Relaxed structures: I41md TaP(101) on Fm-3m SnF3(100)

6 cells of TaP(101) on 3 of SnF3(100), with [1-1-1] along [011]; the film is strained by +0.8% and −4.7% in the plane and +1.7% along its normal. The learned potential PET-MAD placed the film on the substrate, for up to three pairs of terminations. DFT then relaxed up to 6 Å on each side of the interface, with the rest of the substrate held and the rest of the film rigid, and the same atoms of each slab alone.

The interface (90 F, 48 P, 30 Sn and 48 Ta atoms), relaxed in r2SCAN+rVV10:
216
Lattice="6.1395 0 0 0 18.4186 0 0 0 48" pbc="T T F"
F 6.086 0.199 7.177
F 6.086 6.338 7.177
F 6.086 12.478 7.177
F 1.417 4.397 8.797
F 4.707 4.386 8.834
F 1.417 10.536 8.797
F 4.707 10.525 8.834
F 1.417 16.676 8.797
F 4.707 16.665 8.834
Sn 3.082 2.627 8.86
Sn 3.082 8.767 8.86
Sn 3.082 14.906 8.86
Sn 6.131 5.793 9.006
Sn 6.131 11.933 9.006
Sn 6.131 18.073 9.006
F 1.4 1.028 9.469
F 4.718 1.019 9.507
F 1.4 7.168 9.469
F 4.718 7.159 9.507
F 1.4 13.307 9.469
F 4.718 13.298 9.507
F 0.011 5.295 10.928
F 0.011 11.434 10.928
F 0.011 17.574 10.928
F 3.069 3.047 11.003
F 3.069 9.187 11.003
F 3.069 15.326 11.003
Sn 0 0 13.032
F 1.667 1.667 13.032
F 4.472 1.667 13.032
Sn 3.07 3.07 13.032
F 1.667 4.472 13.032
F 4.472 4.472 13.032
Sn 0 6.139 13.032
F 1.667 7.807 13.032
F 4.472 7.807 13.032
Sn 3.07 9.209 13.032
F 1.667 10.612 13.032
F 4.472 10.612 13.032
Sn 0 12.279 13.032
F 1.667 13.947 13.032
F 4.472 13.947 13.032
Sn 3.07 15.349 13.032
F 1.667 16.751 13.032
F 4.472 16.751 13.032
F 3.07 3.07 15.015
F 3.07 9.209 15.015
F 3.07 15.349 15.015
F 0 0 15.39
F 0 6.139 15.39
F 0 12.279 15.39
Sn 0 0 17.373
F 1.402 1.402 17.373
F 4.737 1.402 17.373
Sn 3.07 3.07 17.373
F 1.402 4.737 17.373
F 4.737 4.737 17.373
Sn 0 6.139 17.373
F 1.402 7.542 17.373
F 4.737 7.542 17.373
Sn 3.07 9.209 17.373
F 1.402 10.877 17.373
F 4.737 10.877 17.373
Sn 0 12.279 17.373
F 1.402 13.681 17.373
F 4.737 13.681 17.373
Sn 3.07 15.349 17.373
F 1.402 17.016 17.373
F 4.737 17.016 17.373
F 0 0 19.357
F 0 6.139 19.357
F 0 12.279 19.357
F 3.07 3.07 19.732
F 3.07 9.209 19.732
F 3.07 15.349 19.732
Sn 0 0 21.715
F 1.667 1.667 21.715
F 4.472 1.667 21.715
Sn 3.07 3.07 21.715
F 1.667 4.472 21.715
F 4.472 4.472 21.715
Sn 0 6.139 21.715
F 1.667 7.807 21.715
F 4.472 7.807 21.715
Sn 3.07 9.209 21.715
F 1.667 10.612 21.715
F 4.472 10.612 21.715
Sn 0 12.279 21.715
F 1.667 13.947 21.715
F 4.472 13.947 21.715
Sn 3.07 15.349 21.715
F 1.667 16.751 21.715
F 4.472 16.751 21.715
F 3.077 3.096 23.663
F 3.264 9.145 23.674
F 2.93 15.263 23.707
F 5.56 12.614 23.854
F 5.925 1.177 24.201
F 5.89 5.188 24.396
F 1.01 7.768 24.546
F 4.311 17.264 24.528
F 1.55 11.037 24.902
F 0.974 14.402 25.339
F 4.571 10.689 25.515
F 2.245 5.422 25.589
F 0.745 17.423 25.557
Sn 5.231 0.118 25.657
Sn 2.853 9.531 25.729
Sn 0.506 6.347 25.754
Sn 0.003 12.27 25.775
Sn 2.39 15.795 25.785
F 3.57 1.069 25.979
F 4.926 7.071 26.215
Sn 3.565 3.699 26.441
F 5.929 1.408 27.09
F 4.749 17.263 27.232
F 0.308 4.979 27.314
F 1.318 7.463 27.321
F 3.548 13.903 27.333
F 2.424 11.236 27.482
P 2.367 2.518 28.619
P 3.369 5.478 28.659
P 4.364 8.644 28.743
P 0.322 14.755 28.704
P 1.372 17.808 28.74
P 5.361 11.69 28.806
Ta 0.101 1.475 29.23
Ta 1.072 4.521 29.211
Ta 3.098 10.677 29.24
Ta 4.188 13.839 29.18
Ta 5.226 16.852 29.231
Ta 2.145 7.636 29.265
Ta 3.093 0.578 30.045
Ta 4.138 3.612 30.071
Ta 5.067 6.708 30.08
Ta 0.005 9.766 30.08
Ta 0.988 12.857 30.106
Ta 2.061 15.906 30.083
P 1.199 6.19 31.042
P 5.325 0.075 31.065
P 0.225 3.116 31.072
P 2.23 9.267 31.108
P 3.261 12.363 31.052
P 4.306 15.432 31.081
P 3.223 2.234 31.916
P 4.235 5.281 31.923
P 5.249 8.367 31.934
P 0.14 11.433 31.946
P 1.167 14.513 31.942
P 2.21 17.587 31.921
Ta 0.988 1.211 32.467
Ta 1.993 4.28 32.473
Ta 3.016 7.334 32.457
Ta 4.033 10.428 32.473
Ta 5.069 13.492 32.464
Ta 6.101 16.571 32.469
Ta 4.024 0.31 33.247
Ta 5.043 3.371 33.247
Ta 6.062 6.439 33.246
Ta 2.998 15.661 33.25
Ta 0.939 9.511 33.259
Ta 1.972 12.588 33.25
P 1.095 2.859 34.355
P 2.118 5.929 34.355
P 3.141 8.999 34.355
P 4.164 12.069 34.355
P 5.188 15.138 34.355
P 0.071 18.208 34.355
P 4.116 1.97 35.142
P 5.139 5.039 35.142
P 0.023 8.109 35.142
P 1.046 11.179 35.142
P 2.069 14.249 35.142
P 3.093 17.318 35.142
Ta 1.882 0.947 35.702
Ta 2.905 4.016 35.702
Ta 3.928 7.086 35.702
Ta 4.952 10.156 35.702
Ta 5.975 13.226 35.702
Ta 0.859 16.296 35.702
Ta 4.896 0.054 36.496
Ta 5.919 3.124 36.496
Ta 0.803 6.194 36.496
Ta 1.826 9.263 36.496
Ta 2.849 12.333 36.496
Ta 3.873 15.403 36.496
P 1.998 2.606 37.544
P 3.021 5.676 37.544
P 4.044 8.746 37.544
P 5.067 11.815 37.544
P 6.091 14.885 37.544
P 0.974 17.955 37.544
P 5.005 1.711 38.422
P 6.028 4.781 38.422
P 0.912 7.851 38.422
P 1.935 10.92 38.422
P 2.958 13.99 38.422
P 3.982 17.06 38.422
Ta 2.735 0.703 38.95
Ta 3.758 3.773 38.95
Ta 4.781 6.843 38.95
Ta 5.805 9.912 38.95
Ta 0.688 12.982 38.95
Ta 1.712 16.052 38.95
Ta 0.77 2.832 39.594
Ta 1.794 5.901 39.594
Ta 2.817 8.971 39.594
Ta 3.84 12.041 39.594
Ta 4.863 15.111 39.594
Ta 5.886 18.181 39.594
P 2.77 2.455 40.853
P 3.793 5.525 40.853
P 4.817 8.595 40.853
P 5.84 11.664 40.853
P 0.724 14.734 40.853
P 1.747 17.804 40.853

The strained slab of I41md TaP(101) alone (48 P and 48 Ta atoms), relaxed in r2SCAN+rVV10:
96
Lattice="6.1395 0 0 0 18.4186 0 0 0 25.6" pbc="T T F"
P 2.328 2.497 6.745
P 3.351 5.567 6.745
P 4.375 8.637 6.745
P 5.398 11.707 6.745
P 0.282 14.776 6.745
P 1.305 17.846 6.745
Ta 0.137 1.488 7.377
Ta 1.16 4.558 7.377
Ta 2.183 7.628 7.377
Ta 3.207 10.698 7.377
Ta 4.23 13.767 7.377
Ta 5.253 16.837 7.377
Ta 3.129 0.562 8.052
Ta 4.153 3.632 8.052
Ta 5.176 6.702 8.052
Ta 0.06 9.771 8.052
Ta 1.083 12.841 8.052
Ta 2.106 15.911 8.052
P 5.322 0.086 9.162
P 0.206 3.156 9.162
P 1.229 6.226 9.162
P 2.252 9.295 9.162
P 3.275 12.365 9.162
P 4.299 15.435 9.162
P 3.241 2.241 9.937
P 4.265 5.31 9.937
P 5.288 8.38 9.937
P 0.172 11.45 9.937
P 1.195 14.52 9.937
P 2.218 17.589 9.937
Ta 0.994 1.223 10.511
Ta 2.017 4.292 10.511
Ta 3.04 7.362 10.511
Ta 4.063 10.432 10.511
Ta 5.087 13.502 10.511
Ta 6.11 16.571 10.511
Ta 4.02 0.32 11.299
Ta 5.043 3.39 11.299
Ta 6.067 6.46 11.299
Ta 0.95 9.53 11.299
Ta 1.973 12.599 11.299
Ta 2.997 15.669 11.299
P 1.099 2.874 12.402
P 2.122 5.943 12.402
P 3.146 9.013 12.402
P 4.169 12.083 12.402
P 5.192 15.153 12.402
P 0.076 18.223 12.402
P 4.12 1.984 13.189
P 5.144 5.054 13.189
P 0.027 8.123 13.189
P 1.051 11.193 13.189
P 2.074 14.263 13.189
P 3.097 17.333 13.189
Ta 1.886 0.961 13.75
Ta 2.909 4.031 13.75
Ta 3.933 7.101 13.75
Ta 4.956 10.17 13.75
Ta 5.979 13.24 13.75
Ta 0.863 16.31 13.75
Ta 4.9 0.068 14.543
Ta 5.924 3.138 14.543
Ta 0.807 6.208 14.543
Ta 1.831 9.278 14.543
Ta 2.854 12.347 14.543
Ta 3.877 15.417 14.543
P 2.002 2.62 15.592
P 3.025 5.69 15.592
P 4.049 8.76 15.592
P 5.072 11.83 15.592
P 6.095 14.9 15.592
P 0.979 17.969 15.592
P 5.009 1.725 16.469
P 6.033 4.795 16.469
P 0.916 7.865 16.469
P 1.94 10.935 16.469
P 2.963 14.004 16.469
P 3.986 17.074 16.469
Ta 2.739 0.718 16.998
Ta 3.762 3.787 16.998
Ta 4.786 6.857 16.998
Ta 5.809 9.927 16.998
Ta 0.693 12.996 16.998
Ta 1.716 16.066 16.998
Ta 0.775 2.846 17.642
Ta 1.798 5.916 17.642
Ta 2.821 8.986 17.642
Ta 3.844 12.055 17.642
Ta 4.868 15.125 17.642
Ta 5.891 18.195 17.642
P 2.775 2.47 18.901
P 3.798 5.539 18.901
P 4.821 8.609 18.901
P 5.844 11.679 18.901
P 0.728 14.749 18.901
P 1.751 17.818 18.901

The interface (90 F, 48 P, 30 Sn and 48 Ta atoms), relaxed in r2SCAN+rVV10:
216
Lattice="6.1395 0 0 0 18.4186 0 0 0 48" pbc="T T F"
F 6.086 0.199 7.412
F 6.086 6.338 7.412
F 6.086 12.478 7.412
F 1.417 4.397 9.032
F 1.417 10.536 9.032
F 1.417 16.676 9.032
Sn 3.082 2.627 9.095
F 4.707 4.386 9.069
Sn 3.082 8.767 9.095
F 4.707 10.525 9.069
Sn 3.082 14.906 9.095
F 4.707 16.665 9.069
Sn 6.131 5.793 9.241
Sn 6.131 11.933 9.241
Sn 6.131 18.073 9.241
F 1.4 1.028 9.704
F 4.718 1.019 9.742
F 1.4 7.168 9.704
F 4.718 7.159 9.742
F 1.4 13.307 9.704
F 4.718 13.298 9.742
F 3.069 3.047 11.238
F 0.011 5.295 11.163
F 3.069 9.187 11.238
F 0.011 11.434 11.163
F 3.069 15.326 11.238
F 0.011 17.574 11.163
Sn 0 0 13.267
F 1.667 1.667 13.267
F 4.472 1.667 13.267
Sn 3.07 3.07 13.267
F 1.667 4.472 13.267
F 4.472 4.472 13.267
Sn 0 6.139 13.267
F 1.667 7.807 13.267
F 4.472 7.807 13.267
Sn 3.07 9.209 13.267
F 1.667 10.612 13.267
F 4.472 10.612 13.267
Sn 0 12.279 13.267
F 1.667 13.947 13.267
F 4.472 13.947 13.267
Sn 3.07 15.349 13.267
F 1.667 16.751 13.267
F 4.472 16.751 13.267
F 3.07 3.07 15.25
F 3.07 9.209 15.25
F 3.07 15.349 15.25
F 0 0 15.625
F 0 6.139 15.625
F 0 12.279 15.625
Sn 0 0 17.608
F 1.402 1.402 17.608
F 4.737 1.402 17.608
Sn 3.07 3.07 17.608
F 1.402 4.737 17.608
F 4.737 4.737 17.608
Sn 0 6.139 17.608
F 1.402 7.542 17.608
F 4.737 7.542 17.608
Sn 3.07 9.209 17.608
F 1.402 10.877 17.608
F 4.737 10.877 17.608
Sn 0 12.279 17.608
F 1.402 13.681 17.608
F 4.737 13.681 17.608
Sn 3.07 15.349 17.608
F 1.402 17.016 17.608
F 4.737 17.016 17.608
F 0 0 19.592
F 0 6.139 19.592
F 0 12.279 19.592
F 3.07 3.07 19.967
F 3.07 9.209 19.967
F 3.07 15.349 19.967
Sn 0 0 21.95
F 1.667 1.667 21.95
F 4.472 1.667 21.95
Sn 3.07 3.07 21.95
F 1.667 4.472 21.95
F 4.472 4.472 21.95
Sn 0 6.139 21.95
F 1.667 7.807 21.95
F 4.472 7.807 21.95
Sn 3.07 9.209 21.95
F 1.667 10.612 21.95
F 4.472 10.612 21.95
Sn 0 12.279 21.95
F 1.667 13.947 21.95
F 4.472 13.947 21.95
Sn 3.07 15.349 21.95
F 1.667 16.751 21.95
F 4.472 16.751 21.95
F 2.948 3.103 23.965
F 3.101 9.296 23.962
F 3.13 15.298 23.979
F 6.07 13.06 24.1
F 4.978 0.473 24.179
F 0.652 7.082 24.17
F 1.207 17.833 24.177
F 4.605 5.633 24.398
F 0.901 4.66 25.523
F 0.943 1.857 25.564
F 1.451 11.306 25.573
Sn 0.048 18.409 25.639
Sn 5.826 6.363 25.72
F 4.792 11.043 25.672
F 5.242 16.578 25.716
F 4.767 8.103 25.927
Sn 6.116 12.541 25.986
Sn 2.44 3.305 26.06
F 4.48 13.72 26.104
Sn 3.135 9.553 26.169
Sn 3.293 15.621 26.157
F 1.203 14.018 26.378
F 1.494 17.806 26.807
F 4.909 0.686 26.907
F 1.049 7.139 26.856
F 4.787 5.504 27.114
F 0.062 11.975 27.877
P 0.716 1.788 29.048
P 1.749 4.826 29.003
P 2.771 7.894 29.033
P 3.719 10.975 28.976
P 4.753 14.245 29.076
P 5.819 17.115 29.066
P 4.881 3.875 29.741
P 2.855 16.154 29.704
P 3.844 0.824 29.778
P 5.89 6.98 29.784
P 0.782 10.001 29.782
P 1.844 13.136 29.781
Ta 5.652 12.118 30.175
Ta 2.621 2.87 30.342
Ta 3.627 5.941 30.313
Ta 4.638 9.031 30.312
Ta 0.588 15.161 30.349
Ta 1.583 18.219 30.319
Ta 5.629 1.965 31.133
Ta 0.516 5.044 31.09
Ta 1.54 8.106 31.131
Ta 2.55 11.182 31.112
Ta 4.601 17.329 31.132
Ta 3.575 14.255 31.181
P 1.695 1.457 32.223
P 2.715 4.538 32.218
P 3.744 7.6 32.219
P 4.777 10.694 32.188
P 5.792 13.705 32.196
P 0.673 16.819 32.225
P 4.721 0.561 33.049
P 5.748 3.635 33.028
P 0.628 6.697 33.036
P 1.654 9.773 33.035
P 2.668 12.829 33.049
P 3.697 15.914 33.053
Ta 3.503 2.613 33.593
Ta 4.528 5.68 33.595
Ta 5.551 8.755 33.586
Ta 0.433 11.814 33.599
Ta 1.452 14.885 33.59
Ta 2.478 17.96 33.602
Ta 0.395 1.71 34.387
Ta 1.419 4.78 34.387
Ta 2.442 7.849 34.387
Ta 3.465 10.919 34.387
Ta 4.488 13.989 34.387
Ta 5.512 17.059 34.387
P 2.594 1.183 35.48
P 3.617 4.253 35.48
P 4.64 7.323 35.48
P 5.664 10.393 35.48
P 0.547 13.463 35.48
P 1.571 16.532 35.48
P 5.669 0.273 36.276
P 0.553 3.342 36.276
P 1.576 6.412 36.276
P 2.599 9.482 36.276
P 3.623 12.552 36.276
P 4.646 15.621 36.276
Ta 4.437 2.327 36.78
Ta 5.46 5.397 36.78
Ta 0.344 8.467 36.78
Ta 1.367 11.537 36.78
Ta 2.39 14.607 36.78
Ta 3.413 17.676 36.78
Ta 1.311 1.44 37.668
Ta 2.334 4.51 37.668
Ta 3.357 7.579 37.668
Ta 4.381 10.649 37.668
Ta 5.404 13.719 37.668
Ta 0.288 16.789 37.668
P 3.559 0.906 38.602
P 4.583 3.976 38.602
P 5.606 7.046 38.602
P 0.49 10.115 38.602
P 1.513 13.185 38.602
P 2.536 16.255 38.602
P 0.402 0.022 39.652
P 1.425 3.092 39.652
P 2.449 6.162 39.652
P 3.472 9.232 39.652
P 4.495 12.301 39.652
P 5.518 15.371 39.652
Ta 5.227 2.084 40.011
Ta 0.111 5.154 40.011
Ta 1.134 8.224 40.011
Ta 2.157 11.294 40.011
Ta 3.18 14.363 40.011
Ta 4.204 17.433 40.011
Ta 2.451 1.101 40.677
Ta 3.474 4.171 40.677
Ta 4.498 7.241 40.677
Ta 5.521 10.311 40.677
Ta 0.405 13.38 40.677
Ta 1.428 16.45 40.677

The strained slab of I41md TaP(101) alone (48 P and 48 Ta atoms), relaxed in r2SCAN+rVV10:
96
Lattice="6.1395 0 0 0 18.4186 0 0 0 25.6" pbc="T T F"
P 0.698 1.828 6.974
P 1.721 4.898 6.974
P 2.744 7.968 6.974
P 3.768 11.038 6.974
P 4.791 14.108 6.974
P 5.814 17.177 6.974
P 3.837 0.882 7.693
P 4.86 3.952 7.693
P 5.883 7.022 7.693
P 0.767 10.092 7.693
P 1.79 13.162 7.693
P 2.814 16.231 7.693
Ta 2.59 2.927 8.278
Ta 3.613 5.997 8.278
Ta 4.636 9.067 8.278
Ta 5.66 12.136 8.278
Ta 0.543 15.206 8.278
Ta 1.567 18.276 8.278
Ta 5.617 2.032 9.064
Ta 0.501 5.102 9.064
Ta 1.524 8.171 9.064
Ta 2.547 11.241 9.064
Ta 3.571 14.311 9.065
Ta 4.594 17.381 9.064
P 1.676 1.518 10.172
P 2.699 4.588 10.172
P 3.723 7.658 10.172
P 4.746 10.728 10.172
P 5.769 13.797 10.172
P 0.653 16.867 10.172
P 4.703 0.62 10.983
P 5.726 3.69 10.982
P 0.61 6.76 10.983
P 1.633 9.829 10.983
P 2.656 12.899 10.983
P 3.68 15.969 10.983
Ta 3.485 2.668 11.548
Ta 4.508 5.738 11.548
Ta 5.531 8.808 11.548
Ta 0.415 11.877 11.548
Ta 1.438 14.947 11.548
Ta 2.462 18.017 11.548
Ta 0.371 1.772 12.338
Ta 1.394 4.841 12.338
Ta 2.417 7.911 12.338
Ta 3.441 10.981 12.338
Ta 4.464 14.051 12.338
Ta 5.487 17.12 12.338
P 2.57 1.245 13.431
P 3.593 4.315 13.431
P 4.616 7.385 13.431
P 5.639 10.454 13.431
P 0.523 13.524 13.431
P 1.546 16.594 13.431
P 5.645 0.334 14.227
P 0.528 3.404 14.227
P 1.552 6.474 14.227
P 2.575 9.544 14.227
P 3.598 12.613 14.227
P 4.621 15.683 14.227
Ta 4.412 2.389 14.731
Ta 5.436 5.459 14.731
Ta 0.319 8.529 14.731
Ta 1.343 11.598 14.731
Ta 2.366 14.668 14.731
Ta 3.389 17.738 14.731
Ta 1.286 1.502 15.619
Ta 2.31 4.571 15.619
Ta 3.333 7.641 15.619
Ta 4.356 10.711 15.619
Ta 5.38 13.78 15.619
Ta 0.263 16.85 15.619
P 3.535 0.968 16.553
P 4.558 4.037 16.553
P 5.582 7.107 16.553
P 0.465 10.177 16.553
P 1.488 13.247 16.553
P 2.512 16.317 16.553
P 0.378 0.084 17.603
P 1.401 3.154 17.603
P 2.424 6.223 17.603
P 3.447 9.293 17.603
P 4.471 12.363 17.603
P 5.494 15.433 17.603
Ta 5.202 2.146 17.962
Ta 0.086 5.216 17.962
Ta 1.109 8.286 17.962
Ta 2.133 11.355 17.962
Ta 3.156 14.425 17.962
Ta 4.179 17.495 17.962
Ta 2.427 1.163 18.628
Ta 3.45 4.233 18.628
Ta 4.473 7.303 18.628
Ta 5.497 10.372 18.628
Ta 0.38 13.442 18.628
Ta 1.403 16.512 18.628
